Relaxed crystal structures

SrPbWO5 (C2/m), relaxed in r2SCAN:
{"group": "C2/m", "cell": {"a": 13.429, "b": 6.04, "c": 7.217, "beta": 110.39}, "sites": [["Sr", "4i", 0.1493, 0, 0.0998], ["Pb", "4i", 0.4968, 0, 0.2381], ["W", "4i", 0.1823, 0, 0.6375], ["O", "4i", 0.0829, 0, 0.3984], ["O", "4i", 0.3065, 0, 0.6026], ["O", "8j", 0.1786, 0.2332, 0.7879], ["O", "4g", 0, 0.2643, 0]]}

SrWTeO6 (P-421m), relaxed in r2SCAN:
{"group": "P-42_1m", "cell": {"a": 5.47, "c": 9.248}, "sites": [["Sr", "2a", 0, 0, 0], ["Te", "2c", 0, 0.5, 0.2733], ["W", "2c", 0, 0.5, 0.6796], ["O", "4e", 0.1815, 0.6815, 0.1418], ["O", "4e", 0.2087, 0.7087, 0.7812], ["O", "4e", 0.6769, 0.1769, 0.4353]]}

K2Sr2W3O12 (P1), relaxed in r2SCAN:
{"group": "P1", "cell": {"a": 6.99, "b": 5.529, "c": 10.618, "alpha": 80.99, "beta": 84, "gamma": 111.69}, "sites": [["K", "1a", 0.826, 0.41, 0.767], ["K", "1a", 0.4441, 0.7249, 0.6611], ["Sr", "1a", -0.0348, 0.355, 0.1173], ["Sr", "1a", 0.3606, 0.0386, 0.2416], ["W", "1a", 0.581, 0.7084, 0.0189], ["W", "1a", 0.2072, 0.0422, 0.8977], ["W", "1a", 0.7233, 0.6909, 0.3699], ["O", "1a", 0.6788, 0.4244, 0.2836], ["O", "1a", 1.0129, 0.1762, -0.0795], ["O", "1a", 0.6457, 0.9349, 0.1281], ["O", "1a", 0.7778, 0.583, 0.994], ["O", "1a", 0.4392, 0.3254, 0.8341], ["O", "1a", 0.2129, 0.8571, 1.0549], ["O", "1a", 0.5596, -0.1241, 0.8695], ["O", "1a", 0.3453, 0.4293, 0.1023], ["O", "1a", 0.5005, -0.225, 0.3977], ["O", "1a", 0.7527, 0.5685, 0.5259], ["O", "1a", -0.0331, 0.9691, 0.2991], ["O", "1a", 1.1517, -0.1503, 0.7778]]}

K2Sr2W3O12 (C2), relaxed in r2SCAN:
{"group": "I2", "cell": {"a": 6.167, "b": 18.089, "c": 6.768, "beta": 115.19}, "sites": [["K", "4c", 0.3047, 0.259, 0.618], ["Sr", "2a", 0, 0.0962, 0], ["Sr", "2b", 0, 0.9279, 0.5], ["W", "2a", 0, 0.5802, 0], ["W", "2b", 0, 0.4399, 0.5], ["W", "2a", 0, 0.2865, 0], ["O", "4c", 0.4368, 0.1374, 0.2687], ["O", "4c", 0.2345, 0.0275, 0.4327], ["O", "4c", 0.5816, 0.8799, 0.229], ["O", "4c", 0.7593, 0.9938, 0.0542], ["O", "4c", 0.9725, 0.2224, 0.189], ["O", "4c", 0.2866, 0.3313, 0.1439]]}

K2Sr2W3O12 (P1), relaxed in r2SCAN:
{"group": "P1", "cell": {"a": 6.101, "b": 6.889, "c": 10.096, "alpha": 71.06, "beta": 81.94, "gamma": 115.29}, "sites": [["K", "1a", 0.016, 0.329, 0.578], ["K", "1a", 0.429, 0.1097, 0.5141], ["Sr", "1a", 0.8371, 0.8763, 0.2272], ["Sr", "1a", 0.0316, 0.5962, 0.8873], ["W", "1a", 0.3571, 0.3853, 0.1891], ["W", "1a", 0.5001, 0.079, 0.915], ["W", "1a", 0.6869, 0.7125, 0.6037], ["O", "1a", 0.2762, 0.0845, 0.2766], ["O", "1a", 0.3759, 0.5035, 0.3239], ["O", "1a", 0.1164, 0.3824, 0.1062], ["O", "1a", 0.6695, 0.5559, 0.0594], ["O", "1a", 0.6394, 0.3907, 0.8073], ["O", "1a", 0.5042, 0.9554, 0.7861], ["O", "1a", 0.7042, 0.0557, 1.0204], ["O", "1a", 0.1731, 0.9288, 1.0237], ["O", "1a", 0.7447, 0.9697, 0.4498], ["O", "1a", 0.7502, 0.5601, 0.5027], ["O", "1a", 0.9369, 0.8502, 0.6761], ["O", "1a", 0.3485, 0.5771, 0.697]]}

BaSrWO5 (P21/m), relaxed in r2SCAN:
{"group": "P2_1/m", "cell": {"a": 6.83, "b": 5.691, "c": 7.278, "beta": 100.83}, "sites": [["Ba", "2e", 0.1747, 0.25, 0.3577], ["Sr", "2e", 0.6858, 0.25, 1.0163], ["W", "2e", 0.0935, 0.25, 0.8304], ["O", "2a", 0, 0, 0], ["O", "4f", 0.1753, 0.0107, 0.6955], ["O", "2e", 0.3324, 0.25, 0.0253], ["O", "2e", 0.8247, 0.25, 0.716]]}

Sr2WO5 (P21/m), relaxed in r2SCAN:
{"group": "P2_1/m", "cell": {"a": 6.954, "b": 5.635, "c": 6.862, "beta": 98.89}, "sites": [["Sr", "2e", -0.0212, 0.25, 0.3182], ["Sr", "2e", 0.6548, 0.25, 0.8506], ["W", "2e", 0.1783, 0.25, 0.907], ["O", "2a", 0, 0, 0], ["O", "4f", 0.3215, 0.0088, 0.8247], ["O", "2e", 0.2884, 0.25, 0.1708], ["O", "2e", 0.9747, 0.25, 0.6725]]}
